Relaxed point defects in YCuOS (P4/nmm)

Each is one defect in a periodic cell, named by the atoms that it adds and removes. Nearby atoms may have rearranged, and its site needn't be the most stable one. Unless it was free, the lattice is the bulk crystal's, which may come from another functional.

O in place of one Y atom (Cu16O17S16Y15, charge -1), loosely relaxed in r2SCAN:
64
Lattice="-7.6178 -7.6178 0 7.6178 -7.6178 0 0 -7.6178 8.3499" pbc="T T T"
O -2.87 -12.345 0.024
O -0.958 -10.46 0.029
O 2.864 -10.46 0.028
O -4.752 -10.45 0.031
O -2.811 -8.589 0.026
O 4.716 -8.591 0.026
O -0.956 -6.654 0.013
O 2.861 -6.654 0.015
O -2.844 -4.728 0.023
O -0.96 -2.831 0.031
O 0.954 -8.575 0.068
Y 0.952 -10.594 1.138
Y -2.945 -6.65 1.108
Y 0.952 -6.65 1.143
Y 4.854 -6.651 1.105
Y 0.954 -2.85 1.149
Y -2.842 -10.474 1.163
Y 4.747 -10.474 1.163
O -6.663 -8.251 1.197
S -4.787 -12.327 2.744
S -0.986 -12.304 2.737
S 2.891 -12.304 2.736
S -0.926 -4.709 2.743
S -1.111 -16.142 2.811
S -4.599 -8.528 2.811
S -0.955 -8.51 2.786
S 2.858 -8.51 2.786
Cu 0.953 -16.134 3.968
Cu 0.953 -12.365 4.096
Cu -2.862 -12.312 4.133
Cu 4.765 -12.311 4.129
Cu 0.951 -8.549 4.14
Cu -0.982 -18.022 4.178
Cu -4.757 -14.204 4.239
Cu -0.955 -14.245 4.15
Cu 2.859 -14.248 4.15
Cu -6.666 -12.299 4.24
Cu -0.925 -10.468 4.208
Cu 2.826 -10.468 4.208
Cu -4.735 -10.402 4.188
Cu -2.784 -8.547 4.237
Cu 4.687 -8.549 4.232
Cu -0.957 -6.586 4.241
S 0.951 -17.963 5.577
S 0.953 -14.253 5.569
S -2.793 -14.229 5.581
S 4.7 -14.226 5.582
S 0.952 -10.446 5.637
S 0.953 -6.631 5.585
S -2.861 -10.45 5.652
S 4.767 -10.45 5.65
Y -4.665 -16.16 7.186
Y -0.961 -12.36 7.247
Y 2.868 -12.359 7.247
Y -1.048 -8.539 7.186
Y -0.903 -20.033 7.253
Y -0.924 -16.2 7.262
Y 2.83 -16.199 7.26
Y -4.811 -12.415 7.251
O 0.953 -8.612 8.115
O 0.953 -19.896 8.228
O -4.612 -14.307 8.164
O 6.519 -14.307 8.163
O 0.953 -12.385 8.337

O in place of one Y atom (Cu16O17S16Y15, charge -3, atomic moments summing to 1.8 μB), loosely relaxed in r2SCAN:
64
Lattice="-7.6178 -7.6178 0 7.6178 -7.6178 0 0 -7.6178 8.3499" pbc="T T T"
O 0.956 -8.568 0.073
O -0.963 -6.652 0.089
O 2.885 -6.652 0.108
O 0.956 -4.716 0.133
Y 0.956 -10.584 1.081
Y -2.839 -10.458 1.107
Y 4.752 -10.464 1.098
Y -2.976 -6.656 1.079
Y 4.893 -6.658 1.081
Y 0.953 -2.71 1.087
Y 0.958 -6.655 1.208
S -1.14 -16.363 2.624
S -4.586 -8.71 2.643
S -1.052 -12.235 2.658
S 2.957 -12.25 2.655
S -0.933 -8.545 2.735
S 2.837 -8.549 2.736
S -4.777 -12.385 2.755
S -0.94 -4.777 2.751
O 0.924 -14.389 3.155
Cu 0.937 -16.245 3.848
Cu -0.934 -14.327 3.881
Cu 2.756 -14.335 3.96
Cu 0.938 -12.581 4.051
Cu -4.702 -14.283 4.204
Cu -6.671 -12.316 4.237
Cu -2.865 -12.342 4.153
Cu 4.753 -12.349 4.156
Cu -4.728 -10.498 4.17
Cu -0.982 -10.458 4.169
Cu 2.88 -10.467 4.154
Cu 6.617 -10.511 4.18
Cu -2.824 -8.623 4.194
Cu 0.952 -8.627 4.211
Cu 4.722 -8.623 4.195
Cu -1.008 -6.666 4.214
S 0.95 -17.872 5.518
S -2.661 -14.286 5.501
S 4.584 -14.285 5.501
S 0.955 -10.635 5.505
S 0.959 -6.664 5.543
S -2.851 -10.481 5.667
S 4.75 -10.483 5.67
S 0.999 -14.148 5.949
Y -0.928 -20.007 7.187
Y -4.779 -16.157 7.187
Y -0.924 -16.144 7.249
Y -4.779 -12.391 7.18
Y -0.928 -8.541 7.178
Y 2.839 -16.139 7.255
Y -0.909 -12.39 7.269
Y 2.832 -12.389 7.287
O 0.956 -19.855 8.114
O -4.627 -14.273 8.115
O 6.541 -14.275 8.112
O 0.954 -8.683 8.119
O -2.858 -19.973 8.341
O -4.74 -18.085 8.341
O -0.953 -18.06 8.319
O 2.864 -18.064 8.318
O -2.832 -16.188 8.321
O 4.748 -16.188 8.316
O -2.843 -12.36 8.329
O -0.963 -10.474 8.325

O in place of one Y atom (Cu16O17S16Y15, charge -5), loosely relaxed in r2SCAN:
64
Lattice="-7.6178 -7.6178 0 7.6178 -7.6178 0 0 -7.6178 8.3499" pbc="T T T"
O -4.711 -10.499 0.009
O 2.905 -10.436 0.015
O 4.73 -8.518 0.03
O -0.947 -10.466 0.103
O -2.806 -8.589 0.117
O 0.954 -8.567 0.118
O 2.812 -6.666 0.132
O 0.956 -4.753 0.11
O 4.726 -4.808 0.064
O -2.809 -4.739 0.111
O -0.952 -2.842 0.069
O -0.948 -6.661 0.15
O -0.97 -14.293 0.386
Y 0.998 -10.581 1.15
Y 0.983 -2.717 1.115
Y -2.852 -10.513 1.181
Y 4.777 -10.417 1.163
Y -2.915 -6.66 1.227
Y 0.94 -6.655 1.265
Y 4.783 -6.673 1.273
S 2.85 -12.243 2.712
S -4.793 -8.732 2.711
S -0.975 -16.301 2.779
S -4.702 -12.331 2.767
S -0.969 -12.265 2.772
S 2.938 -8.64 2.758
S -0.92 -8.547 2.848
S -0.926 -4.799 2.859
Cu 2.531 -14.3 3.625
Cu -4.318 -14.308 3.958
Cu -0.896 -14.284 3.993
Cu 0.908 -16.157 4.241
Cu 0.928 -12.422 4.208
Cu 4.718 -12.395 4.23
Cu -2.895 -8.588 4.215
Cu -1.064 -6.701 4.19
Cu -0.947 -18.131 4.255
Cu -2.765 -16.27 4.305
Cu -6.66 -12.383 4.312
Cu -2.774 -12.335 4.271
Cu -4.729 -10.491 4.29
Cu -0.954 -10.457 4.274
Cu 2.899 -10.467 4.281
Cu 0.926 -8.586 4.346
S 3.976 -14.315 5.401
S 1.622 -6.683 5.453
S 0.974 -18.035 5.677
S -2.623 -14.292 5.692
S 0.754 -14.276 5.741
S 0.987 -10.558 5.66
S -2.838 -10.472 5.733
S 4.788 -10.516 5.745
O -0.997 -6.603 6.103
Y -0.936 -16.195 7.329
Y -4.725 -16.113 7.272
Y 2.84 -16.143 7.269
Y -4.734 -12.451 7.292
Y -0.938 -12.373 7.323
Y 2.846 -12.426 7.28
Y -0.883 -20.207 7.441
Y -0.893 -8.321 7.368
O 1.029 -8.651 8.223
O 1.044 -19.908 8.284
O -4.583 -14.287 8.332

O in place of one Y atom (Cu16O17S16Y15, charge -2, atomic moments summing to 0.9 μB), loosely relaxed in r2SCAN:
64
Lattice="-7.6178 -7.6178 0 7.6178 -7.6178 0 0 -7.6178 8.3499" pbc="T T T"
O -2.869 -12.339 0.036
O -0.957 -10.452 0.035
O 2.863 -10.451 0.034
O -4.74 -10.435 0.038
O -2.799 -8.58 0.04
O 4.704 -8.58 0.04
O -0.955 -6.64 0.03
O 2.861 -6.64 0.03
O -2.844 -4.721 0.037
O 0.953 -4.737 0.002
O -0.972 -2.817 0.039
O 0.953 -8.561 0.081
O -6.664 -8.232 1.007
Y 0.954 -10.589 1.142
Y -2.953 -6.643 1.123
Y 4.86 -6.643 1.122
Y -2.842 -10.466 1.18
Y 4.746 -10.465 1.181
Y 0.953 -6.628 1.155
Y 0.954 -2.785 1.154
S -4.785 -12.325 2.742
S -0.983 -12.317 2.73
S 2.887 -12.316 2.73
S -0.929 -4.708 2.742
S -1.1 -16.173 2.817
S -4.612 -8.558 2.817
S -0.946 -8.517 2.776
S 2.85 -8.516 2.776
Cu 0.952 -16.138 3.975
Cu -0.94 -14.244 4.141
Cu 2.845 -14.245 4.14
Cu 0.953 -12.366 4.134
Cu -2.857 -12.323 4.138
Cu 4.759 -12.322 4.138
Cu -0.972 -18.054 4.199
Cu -2.914 -16.186 4.243
Cu -4.745 -14.218 4.208
Cu -6.666 -12.299 4.248
Cu -0.946 -10.462 4.178
Cu 2.847 -10.461 4.182
Cu -4.745 -10.434 4.205
Cu -2.8 -8.566 4.246
Cu 0.951 -8.552 4.184
Cu -0.965 -6.602 4.208
S 0.952 -17.964 5.604
S 0.954 -14.271 5.598
S -2.796 -14.235 5.597
S 4.704 -14.233 5.598
S 0.951 -10.485 5.613
S 0.954 -6.608 5.576
S -2.854 -10.467 5.677
S 4.759 -10.465 5.677
Y -4.632 -16.151 7.168
Y -1.079 -8.533 7.167
Y -0.902 -20.03 7.26
Y -0.915 -16.184 7.267
Y 2.82 -16.183 7.266
Y -4.81 -12.412 7.261
Y -0.96 -12.346 7.258
Y 2.866 -12.345 7.257
O 0.953 -8.667 7.939
O 0.953 -19.896 8.239
O -4.604 -14.306 8.165
O 6.51 -14.306 8.163

O in place of one Y atom (Cu16O17S16Y15, charge -4, atomic moments summing to 0.9 μB), loosely relaxed in r2SCAN:
64
Lattice="-7.6178 -7.6178 0 7.6178 -7.6178 0 0 -7.6178 8.3499" pbc="T T T"
O -4.72 -10.492 0.058
O -0.956 -10.482 0.081
O 2.892 -10.452 0.062
O -2.804 -8.597 0.107
O 0.944 -8.583 0.112
O 4.725 -8.541 0.065
O -0.946 -6.665 0.1
O 2.81 -6.667 0.127
O 4.728 -4.796 0.068
O -2.806 -4.738 0.108
O 0.944 -4.747 0.113
O -0.958 -2.846 0.086
O -1.008 -14.292 0.284
Y 0.969 -10.6 1.158
Y -2.842 -10.508 1.198
Y 4.773 -10.437 1.199
Y -2.913 -6.667 1.21
Y 0.929 -6.665 1.24
Y 0.971 -2.72 1.151
Y 4.783 -6.668 1.27
S 2.859 -12.297 2.725
S -4.761 -8.656 2.729
S -0.982 -16.287 2.779
S -4.708 -12.344 2.773
S -0.978 -12.277 2.773
S -0.92 -8.58 2.843
S 2.92 -8.602 2.774
S -0.922 -4.766 2.853
Cu 2.541 -14.287 3.895
Cu -0.91 -14.283 4.033
Cu -1.031 -6.688 4.032
Cu -4.354 -14.285 4.064
Cu 0.908 -16.23 4.187
Cu 4.686 -12.418 4.193
Cu 0.91 -12.34 4.178
Cu -2.933 -8.558 4.204
Cu 1.038 -8.571 4.245
Cu -0.949 -18.132 4.282
Cu -2.781 -16.29 4.28
Cu -6.589 -12.389 4.251
Cu -2.78 -12.286 4.262
Cu -4.728 -10.468 4.258
Cu 2.898 -10.488 4.251
Cu -0.947 -10.436 4.297
S 4.158 -14.295 5.546
S 1.534 -6.673 5.527
S 0.849 -14.282 5.648
S 0.984 -18.051 5.678
S -2.635 -14.286 5.664
S 0.99 -10.527 5.674
S 4.771 -10.521 5.74
S -2.845 -10.448 5.741
O -0.962 -6.658 5.975
Y -0.94 -16.22 7.312
Y 2.839 -16.177 7.301
Y -4.747 -16.135 7.297
Y -4.749 -12.437 7.308
Y -0.94 -12.351 7.316
Y 2.838 -12.396 7.307
Y -0.897 -20.19 7.391
Y -0.903 -8.384 7.37
O 1.009 -19.916 8.275
O -4.584 -14.288 8.321
O 1.005 -8.653 8.255

O in place of one Cu atom (Cu15O17S16Y16, charge -1), loosely relaxed in r2SCAN:
64
Lattice="-7.6178 -7.6178 0 7.6178 -7.6178 0 0 -7.6178 8.3499" pbc="T T T"
O 2.837 -10.531 0.028
O 4.729 -8.626 0.038
O 2.854 -6.708 0.003
O 6.633 -6.697 0.042
O 4.736 -4.8 0.02
O 0.932 -0.972 0.04
O -4.785 -6.652 0.058
O -0.965 -6.687 0.052
O -0.964 -2.902 0.051
Y -2.894 -10.479 1.124
Y 0.891 -10.503 1.093
Y 0.952 -6.699 1.148
Y 0.915 -14.291 1.166
Y 4.748 -10.577 1.173
Y -2.868 -6.655 1.181
Y 4.734 -6.714 1.161
Y 0.964 -2.884 1.154
O 3.994 -12.469 2.573
S -0.988 -16.215 2.739
S -4.686 -12.405 2.734
S -4.775 -8.587 2.708
S -0.981 -8.61 2.706
S 2.82 -8.603 2.726
S -0.738 -4.798 2.741
S -0.903 -12.383 2.78
S 2.318 -12.311 2.817
Cu -0.864 -18.052 4.178
Cu 1.039 -16.142 4.178
Cu -0.955 -14.343 4.183
Cu -6.549 -12.407 4.243
Cu -2.836 -12.417 4.203
Cu -4.759 -10.448 4.174
Cu -1.048 -10.449 4.183
Cu 0.917 -8.575 4.151
Cu 4.735 -8.616 4.193
Cu -2.956 -8.532 4.19
Cu -0.911 -6.768 4.185
Cu 2.872 -6.714 4.162
Cu 2.627 -10.478 4.295
Cu 5.148 -12.441 4.357
Cu 0.804 -12.43 4.551
S 4.637 -10.551 5.531
S 0.946 -18.115 5.643
S -2.874 -14.334 5.639
S 4.795 -14.338 5.639
S -2.895 -10.505 5.648
S 0.902 -14.378 5.694
S 0.81 -10.413 5.714
S 0.987 -6.713 5.653
Y -1 -20.057 7.2
Y -4.799 -16.182 7.245
Y -0.977 -16.176 7.213
Y 2.848 -16.234 7.215
Y -4.786 -12.409 7.202
Y -0.946 -12.42 7.233
Y 2.862 -12.436 7.196
Y -0.994 -8.607 7.257
O 0.899 -20.031 8.295
O -1.011 -18.115 8.299
O -2.891 -16.198 8.341
O 0.934 -16.216 8.339
O -2.86 -12.415 8.29
O 0.974 -12.416 8.348
O 2.845 -10.506 8.313

O in place of one Cu atom (Cu15O17S16Y16, charge -3), loosely relaxed in r2SCAN:
64
Lattice="-7.6178 -7.6178 0 7.6178 -7.6178 0 0 -7.6178 8.3499" pbc="T T T"
O 2.848 -10.504 0.005
O 4.776 -8.582 -0.001
O -0.935 -6.695 0.036
O 0.966 -4.795 0.039
O -0.928 -14.317 0.051
O 0.968 -12.42 0.054
O 0.962 -8.629 0.149
O 2.897 -6.693 0.155
Y -2.86 -10.484 1.081
Y 4.793 -10.519 1.11
Y -2.849 -6.674 1.124
Y 0.942 -2.879 1.123
Y 1 -14.346 1.173
Y 0.956 -10.542 1.207
Y 0.955 -6.688 1.208
Y 4.81 -6.688 1.2
S -1.067 -16.465 2.616
S 3.117 -12.275 2.622
S -1.286 -12.083 2.634
S -4.627 -8.708 2.575
S -0.916 -4.817 2.7
S -4.843 -12.384 2.752
S 2.845 -8.569 2.791
S -0.95 -8.525 2.754
O 0.688 -14.036 3.237
Cu -1.121 -14.169 4.02
Cu -0.934 -18.116 4.233
Cu -2.777 -16.196 4.174
Cu 1.923 -15.31 4.198
Cu -4.752 -14.271 4.2
Cu 4.77 -12.409 4.245
Cu -3.004 -12.28 4.227
Cu 2.892 -10.525 4.174
Cu -1.036 -10.401 4.234
Cu 0.927 -8.616 4.191
Cu -0.965 -6.664 4.174
Cu 0.924 -4.76 4.182
Cu 1.116 -12.416 4.271
Cu -4.921 -10.26 4.333
Cu -3.061 -8.45 4.329
S -2.756 -14.288 5.57
S 0.94 -10.595 5.562
S 0.894 -18.205 5.698
S 4.861 -14.248 5.687
S 4.762 -10.481 5.66
S -2.91 -10.44 5.67
S 0.989 -6.725 5.654
S 1.091 -14.426 6.024
Y -0.928 -20.041 7.24
Y -4.736 -16.23 7.179
Y -0.869 -16.208 7.226
Y -0.893 -12.452 7.176
Y 2.864 -12.487 7.228
Y -4.772 -12.384 7.219
Y -0.965 -8.573 7.213
Y 2.841 -16.185 7.281
O -0.923 -18.113 8.328
O -2.83 -16.195 8.288
O -4.717 -14.315 8.292
O -2.819 -12.421 8.264
O 4.766 -12.425 8.325
O -0.928 -10.526 8.26
O 2.848 -10.521 8.289
O 0.968 -8.632 8.293

O in place of one Cu atom (Cu15O17S16Y16, charge -2, atomic moments summing to 0.9 μB), loosely relaxed in r2SCAN:
64
Lattice="-7.6178 -7.6178 0 7.6178 -7.6178 0 0 -7.6178 8.3499" pbc="T T T"
O -0.925 -14.307 0.036
O 0.976 -12.399 0.03
O 2.852 -10.485 0.012
O 4.774 -8.573 0.007
O -0.937 -6.685 0.031
O 0.959 -8.601 0.098
O 2.888 -6.684 0.149
O 0.959 -4.78 0.058
Y 1.008 -14.325 1.12
Y -2.845 -10.49 1.106
Y 4.784 -10.495 1.129
Y -2.845 -6.675 1.127
Y 0.951 -2.869 1.137
Y 0.956 -10.512 1.188
Y 0.949 -6.678 1.212
Y 4.8 -6.673 1.179
S 3.044 -12.276 2.649
S -4.619 -8.705 2.58
S -1.1 -16.412 2.668
S -1.23 -12.131 2.679
S -0.957 -8.539 2.749
S -0.944 -4.798 2.723
S -4.846 -12.373 2.764
S 2.816 -8.567 2.777
O 0.694 -14.133 3.24
Cu -1.177 -14.255 3.782
Cu -0.947 -18.122 4.226
Cu 1.885 -15.372 4.207
Cu -4.743 -14.27 4.204
Cu 4.734 -12.426 4.248
Cu -2.998 -12.281 4.221
Cu 2.891 -10.489 4.214
Cu -1.049 -10.392 4.232
Cu 0.918 -8.628 4.226
Cu 4.756 -8.595 4.209
Cu -0.977 -6.675 4.168
Cu 0.911 -4.77 4.204
Cu 1.433 -12.664 4.319
Cu -4.908 -10.31 4.294
Cu -3.057 -8.448 4.309
S 0.924 -10.649 5.526
S -2.731 -14.274 5.564
S 0.989 -6.725 5.646
S 0.899 -18.155 5.672
S 4.842 -14.26 5.686
S 4.755 -10.485 5.674
S -2.91 -10.437 5.673
S 1.123 -14.341 5.986
Y -0.928 -20.025 7.228
Y -4.73 -16.231 7.181
Y -0.897 -16.2 7.221
Y -4.755 -12.365 7.208
Y -0.907 -12.422 7.209
Y -0.966 -8.569 7.21
Y 2.857 -16.174 7.275
Y 2.867 -12.451 7.259
O -0.924 -18.102 8.334
O -2.83 -16.196 8.304
O -4.712 -14.306 8.284
O -2.83 -12.403 8.304
O 4.775 -12.41 8.334
O -0.933 -10.501 8.298
O 2.856 -10.502 8.319
O 0.971 -8.619 8.297

S in place of one Y atom (Cu16O16S17Y15, charge +1), loosely relaxed in r2SCAN:
64
Lattice="-7.6178 -7.6178 0 7.6178 -7.6178 0 0 -7.6178 8.3499" pbc="T T T"
O -2.894 -4.802 0.001
O 4.793 -4.804 0
O 0.948 -8.589 0.078
O -0.967 -6.671 0.071
O 2.865 -6.671 0.073
O 0.948 -4.751 0.078
S 0.948 -14.285 0.497
Y -2.857 -10.476 1.148
Y 4.757 -10.476 1.148
Y 0.949 -10.521 1.195
Y -2.904 -6.669 1.191
Y 0.948 -6.67 1.212
Y 4.8 -6.669 1.193
Y 0.95 -2.816 1.194
S -1 -16.223 2.747
S -4.748 -12.359 2.719
S -0.979 -12.343 2.75
S 2.877 -12.34 2.748
S -4.719 -8.611 2.745
S -0.972 -8.587 2.721
S 2.873 -8.589 2.72
S -0.973 -4.74 2.719
Cu 0.949 -16.168 4.113
Cu -0.933 -14.287 4.123
Cu 2.822 -14.287 4.102
Cu 0.95 -8.597 4.144
Cu -0.989 -6.662 4.137
Cu 2.886 -6.663 4.138
Cu -2.855 -16.2 4.201
Cu -2.85 -12.376 4.172
Cu 0.947 -12.389 4.164
Cu 4.745 -12.38 4.175
Cu -6.672 -12.348 4.151
Cu -4.757 -10.47 4.183
Cu -0.96 -10.476 4.185
Cu 2.857 -10.479 4.19
Cu 6.654 -10.468 4.178
Cu -2.866 -8.577 4.2
S 0.95 -6.667 5.523
S 0.95 -18.106 5.652
S -2.872 -14.286 5.655
S 0.951 -14.289 5.652
S 4.771 -14.287 5.655
S -2.854 -10.484 5.678
S 0.95 -10.457 5.661
S 4.755 -10.485 5.679
Y -1.014 -19.952 7.096
Y -4.705 -16.247 7.098
Y -4.703 -12.332 7.094
Y -1.012 -8.629 7.098
Y -0.929 -16.172 7.255
Y 2.828 -16.171 7.255
Y -0.931 -12.407 7.259
Y 2.828 -12.409 7.26
O -0.706 -21.906 8.294
O 0.952 -20.27 8.278
O -0.913 -18.139 8.345
O 2.813 -18.138 8.345
O -2.892 -16.156 8.347
O 4.792 -16.155 8.346
O -6.667 -15.923 8.28
O -5.007 -14.287 8.295
O -0.914 -10.437 8.348
O 2.814 -10.439 8.348

S in place of one Y atom (Cu16O16S17Y15, charge -1), loosely relaxed in r2SCAN:
64
Lattice="-7.6178 -7.6178 0 7.6178 -7.6178 0 0 -7.6178 8.3499" pbc="T T T"
O -2.829 -12.419 0.039
O -4.805 -10.448 0.034
O -0.991 -10.441 0.019
O 2.904 -10.428 0.045
O -2.824 -8.602 0.019
O 0.951 -8.565 0.024
O -6.744 -8.501 0.021
O -0.946 -6.669 0.023
O 6.726 -6.748 0.017
O -2.806 -4.716 0.046
O 2.856 -6.667 0.056
O 0.953 -4.757 0.059
S 0.685 -14.545 0.508
Y -2.857 -10.468 1.183
Y 0.952 -10.5 1.156
Y 4.78 -10.449 1.181
Y -2.886 -6.661 1.158
Y 0.938 -6.676 1.182
Y 4.753 -6.681 1.223
Y 0.933 -2.858 1.225
S -1.026 -16.253 2.75
S -0.983 -12.332 2.733
S 2.896 -12.32 2.736
S -4.712 -8.608 2.73
S -0.952 -8.564 2.747
S -4.778 -12.384 2.758
S 2.861 -8.539 2.752
S -0.924 -4.752 2.758
Cu 2.82 -14.278 4.039
Cu 0.944 -16.147 4.083
Cu -0.903 -14.288 4.059
Cu 0.953 -12.397 4.12
Cu -4.735 -14.271 4.225
Cu -2.846 -12.382 4.181
Cu 4.747 -12.398 4.196
Cu -4.748 -10.461 4.157
Cu -0.955 -10.481 4.175
Cu 2.849 -10.475 4.177
Cu 6.625 -10.477 4.2
Cu -2.868 -8.577 4.204
Cu 0.951 -8.587 4.196
Cu 4.75 -8.612 4.228
Cu -0.96 -6.654 4.168
Cu -6.663 -12.353 4.278
S 0.949 -18.013 5.605
S -2.786 -14.296 5.608
S 0.982 -14.263 5.615
S 0.945 -6.687 5.628
S 4.768 -14.297 5.651
S -2.856 -10.487 5.67
S 0.947 -10.47 5.658
S 4.735 -10.506 5.694
Y -1.067 -8.69 7.065
Y -0.935 -19.913 7.191
Y -4.674 -16.171 7.198
Y -0.938 -16.177 7.222
Y 2.84 -16.181 7.235
Y -0.939 -12.402 7.235
Y -4.76 -12.386 7.273
Y 2.853 -12.388 7.262
O 0.931 -19.762 8.183
O -4.548 -14.307 8.213
O 4.786 -16.153 8.338
O -0.917 -10.453 8.338

S in place of one Y atom (Cu16O16S17Y15, charge -3), loosely relaxed in r2SCAN:
64
Lattice="-7.6178 -7.6178 0 7.6178 -7.6178 0 0 -7.6178 8.3499" pbc="T T T"
O -0.945 -2.822 0.024
Y 1.034 -2.75 1.037
Y -2.797 -10.458 1.111
Y 0.978 -10.543 1.072
Y 4.742 -10.466 1.064
Y -2.885 -6.675 1.09
Y 0.976 -6.653 1.108
Y 4.826 -6.668 1.08
S 0.339 -15.781 2.574
S 2.917 -12.272 2.634
S -4.762 -12.342 2.687
S -0.994 -12.296 2.66
S -4.372 -8.626 2.699
S -0.841 -8.519 2.693
S 2.812 -8.544 2.725
S -0.929 -4.712 2.669
S 5.94 -8.586 2.787
Cu 2.405 -14.304 3.475
Cu 0.99 -12.202 3.976
Cu -4.741 -14.24 4.126
Cu 4.665 -12.477 4.106
Cu -2.905 -12.236 4.082
Cu -0.966 -10.417 4.11
Cu -0.952 -6.615 4.101
Cu 0.97 -4.785 4.096
Cu -4.73 -10.365 4.213
Cu 2.883 -10.444 4.168
Cu 0.962 -8.559 4.223
Cu 6.581 -10.731 4.344
Cu -2.739 -8.51 4.324
Cu -0.887 -13.792 4.444
Cu -3.052 -16.148 4.571
Cu 1.071 -16.134 4.656
S 0.958 -18.118 5.567
S -2.811 -14.16 5.6
S 4.821 -14.217 5.606
S 1.094 -14.109 5.592
S -2.811 -10.471 5.648
S 0.955 -10.514 5.572
S 0.994 -6.622 5.579
S 4.731 -10.522 5.668
Y -0.921 -16.194 7.206
Y 2.885 -16.173 7.184
Y -4.741 -16.137 7.198
Y -4.789 -12.45 7.244
Y 2.905 -12.365 7.205
Y -0.925 -12.321 7.245
Y -0.905 -8.509 7.192
Y -0.873 -20.101 7.269
O 0.999 -8.724 8.057
O 0.984 -19.907 8.243
O -4.616 -14.304 8.237
O -2.834 -19.982 8.345
O -4.675 -18.089 8.323
O -0.929 -18.076 8.312
O 2.872 -18.065 8.287
O -2.775 -16.194 8.308
O 0.977 -16.176 8.312
O 4.742 -16.193 8.271
O -0.914 -14.267 8.31
O 2.873 -14.273 8.33
O 6.601 -14.322 8.285
O -2.818 -12.367 8.335
O 0.989 -12.36 8.338

S in place of one Y atom (Cu16O16S17Y15, charge -5), loosely relaxed in r2SCAN:
64
Lattice="-7.6178 -7.6178 0 7.6178 -7.6178 0 0 -7.6178 8.3499" pbc="T T T"
O 0.953 -4.718 0.147
O 0.952 -8.616 0.154
O -0.99 -6.67 0.153
O 2.898 -6.67 0.155
Y -2.854 -10.471 1.007
Y 4.758 -10.477 1.006
Y 0.951 -10.648 1.092
Y -3.01 -6.672 1.067
Y 4.918 -6.671 1.067
Y 0.95 -2.69 1.097
Y 0.952 -6.666 1.223
S -1.285 -12.095 2.541
S 3.193 -12.101 2.539
S -4.413 -8.842 2.544
S 6.314 -8.841 2.543
S -0.912 -8.532 2.75
S 2.815 -8.541 2.746
S -4.816 -12.388 2.752
S -0.896 -4.772 2.753
S 0.949 -14.293 2.967
Cu -1.109 -14.273 3.928
Cu 3.016 -14.26 3.916
Cu 0.951 -8.63 4.143
Cu -0.922 -18.008 4.189
Cu -4.726 -14.273 4.166
Cu -6.665 -12.322 4.191
Cu -2.909 -12.337 4.182
Cu 4.82 -12.33 4.185
Cu -0.921 -10.525 4.171
Cu 2.824 -10.528 4.167
Cu -4.788 -10.398 4.188
Cu -2.807 -8.604 4.214
Cu 4.71 -8.604 4.214
Cu -0.992 -6.65 4.182
Cu 0.952 -12.561 4.443
Cu 0.956 -16.009 4.451
S -2.719 -14.28 5.537
S 4.618 -14.279 5.538
S 0.953 -10.609 5.549
S 0.954 -6.68 5.549
S 0.954 -17.964 5.558
S -2.853 -10.483 5.646
S 4.757 -10.483 5.647
S 0.955 -14.284 6.183
Y -4.787 -12.41 7.149
Y -0.925 -20.027 7.151
Y -4.79 -16.163 7.151
Y -0.922 -8.549 7.152
Y -0.902 -16.144 7.259
Y 2.807 -16.143 7.261
Y -0.902 -12.433 7.265
Y 2.808 -12.433 7.266
O 0.954 -19.897 8.107
O -4.657 -14.284 8.103
O 6.564 -14.285 8.1
O 0.953 -8.671 8.118
O -2.838 -16.182 8.237
O 4.742 -16.184 8.238
O -2.837 -12.396 8.245
O 4.742 -12.393 8.247
O -0.936 -18.08 8.264
O 2.84 -18.081 8.264
O -0.937 -10.491 8.266
O 2.841 -10.489 8.265

S in place of one Y atom (Cu16O16S17Y15, charge -4, atomic moments summing to 0.9 μB), loosely relaxed in r2SCAN:
64
Lattice="-7.6178 -7.6178 0 7.6178 -7.6178 0 0 -7.6178 8.3499" pbc="T T T"
O 0.959 -8.596 0.098
O -0.983 -6.665 0.141
O 2.858 -6.664 0.064
O 0.957 -4.726 0.106
Y 4.755 -10.464 1.046
Y 4.855 -6.667 1.043
Y 0.979 -10.612 1.094
Y -2.847 -10.481 1.052
Y -2.985 -6.666 1.087
Y 0.974 -2.711 1.099
Y 0.957 -6.662 1.209
S -1.224 -12.191 2.632
S 3.199 -12.09 2.582
S -4.391 -8.85 2.59
S 6.336 -8.761 2.62
S -4.8 -12.4 2.726
S 2.813 -8.533 2.723
S 1.066 -14.33 2.847
S -0.883 -8.557 2.751
S -0.874 -4.748 2.754
Cu -1.1 -14.299 3.78
Cu 3.085 -14.275 3.822
Cu -0.935 -18.028 4.193
Cu -4.742 -14.275 4.188
Cu -6.642 -12.332 4.206
Cu -2.956 -12.322 4.211
Cu 4.853 -12.322 4.2
Cu -0.94 -10.504 4.178
Cu 2.831 -10.507 4.185
Cu -4.784 -10.433 4.189
Cu -2.766 -8.607 4.235
Cu 0.973 -8.625 4.187
Cu 4.645 -8.624 4.24
Cu -0.982 -6.652 4.165
Cu 0.799 -12.596 4.326
Cu 0.811 -16 4.373
S 0.967 -17.947 5.546
S -2.739 -14.28 5.53
S 4.611 -14.274 5.535
S 0.964 -10.638 5.536
S 0.946 -6.675 5.564
S -2.84 -10.483 5.668
S 4.772 -10.476 5.672
S 0.829 -14.268 6.035
Y -0.913 -20.035 7.179
Y -4.783 -16.155 7.175
Y 2.816 -16.154 7.22
Y -4.783 -12.418 7.174
Y 2.814 -12.408 7.233
Y -0.91 -8.536 7.174
Y -0.922 -16.158 7.271
Y -0.92 -12.407 7.278
O 0.962 -19.886 8.136
O -4.645 -14.285 8.139
O 6.553 -14.285 8.139
O 0.962 -8.68 8.137
O -0.936 -18.091 8.316
O 2.856 -18.069 8.271
O -2.835 -16.191 8.277
O 4.736 -16.186 8.256
O -2.838 -12.379 8.278
O 4.739 -12.382 8.27
O -0.941 -10.47 8.317
O 2.861 -10.491 8.285
